Relaxed surfaces of Sc2HfN3 (P-3m1)

Miller indices refer to the conventional cell with roughly a = 3.2 Å, c = 7.8 Å. A slab's termination, or an adsorbate's site, needn't be the most stable one. Unless it was free, the lattice is the bulk crystal's, which may come from another functional.

A (11-22) slab (5 Hf, 15 N and 10 Sc atoms), relaxed in r2SCAN:
30
Lattice="5.5166 0 0 0 8.4323 0 0 0 21.8581" pbc="T T F"
Sc 1.616 2.342 7.635
N 4.399 6.657 7.683
N 0.006 3.469 8.119
Hf 2.775 7.753 8.059
Sc 3.853 4.817 8.445
N 0.923 0.616 8.538
Sc 4.598 1.83 9.015
N 1.866 6.135 9.016
Hf 5.516 7.233 9.307
N 2.721 3.027 9.368
Sc 0.942 4.22 9.889
N 3.643 8.381 9.905
N 4.6 5.44 10.413
Sc 1.82 1.225 10.484
N 0 2.412 10.929
Hf 2.758 6.628 10.929
Sc 3.696 3.599 11.374
N 0.917 7.816 11.445
Sc 4.574 0.603 11.97
N 1.873 4.875 11.953
N 2.796 1.796 12.49
Hf 0.001 6.023 12.551
Sc 0.919 2.994 12.843
N 3.65 7.121 12.843
N 4.594 4.207 13.32
Sc 1.663 0.007 13.413
N 5.511 1.354 13.739
Hf 2.742 5.503 13.799
Sc 3.9 2.481 14.223
N 1.118 6.599 14.175

A (11-22) slab with H added as an adsorbate (1 H, 5 Hf, 15 N and 10 Sc atoms), relaxed in r2SCAN with the first 16 atoms held:
31
Lattice="5.5166 0 0 0 8.4323 0 0 0 21.8581" pbc="T T F"
Sc 1.616 2.342 6.385
N 4.399 6.657 6.433
Hf 2.775 7.753 6.809
N 0.006 3.469 6.869
Sc 3.853 4.817 7.195
N 0.923 0.616 7.288
Sc 4.598 1.83 7.765
N 1.866 6.135 7.766
N 2.721 3.027 8.118
Hf 5.516 7.233 8.057
Sc 0.942 4.22 8.639
N 3.643 8.381 8.655
Sc 1.82 1.225 9.234
N 4.6 5.44 9.163
N 0 2.412 9.679
Hf 2.758 6.628 9.679
Sc 3.7 3.598 10.108
N 0.913 7.812 10.204
Sc 4.576 0.599 10.713
N 1.863 4.86 10.709
N 2.794 1.807 11.242
Hf 5.512 6.03 11.303
Sc 0.926 2.978 11.589
N 3.658 7.136 11.592
N 4.583 4.216 12.086
Sc 1.67 8.427 12.155
N 0.009 1.347 12.51
Hf 2.735 5.487 12.522
Sc 3.897 2.473 12.946
N 1.122 6.596 12.931
H 2.19 3.666 13.396

A (11-22) slab with S added as an adsorbate (5 Hf, 15 N, 1 S and 10 Sc atoms), relaxed in r2SCAN with the first 16 atoms held:
31
Lattice="5.5166 0 0 0 8.4323 0 0 0 21.8581" pbc="T T F"
Sc 1.616 2.342 6.385
N 4.399 6.657 6.433
Hf 2.775 7.753 6.809
N 0.006 3.469 6.869
Sc 3.853 4.817 7.195
N 0.923 0.616 7.288
Sc 4.598 1.83 7.765
N 1.866 6.135 7.766
N 2.721 3.027 8.118
Hf 5.516 7.233 8.057
Sc 0.942 4.22 8.639
N 3.643 8.381 8.655
Sc 1.82 1.225 9.234
N 4.6 5.44 9.163
N 0 2.412 9.679
Hf 2.758 6.628 9.679
Sc 3.715 3.599 10.131
N 0.92 7.812 10.176
Sc 4.581 0.612 10.731
N 1.867 4.867 10.728
N 2.802 1.819 11.218
Hf 5.501 6.039 11.307
Sc 0.956 2.972 11.643
N 3.657 7.142 11.57
N 4.577 4.227 12.03
Sc 1.681 0.019 12.174
N 0.012 1.305 12.444
Hf 2.708 5.487 12.598
N 1.104 6.64 12.89
Sc 3.96 2.508 13.01
S 2.003 3.564 14.073
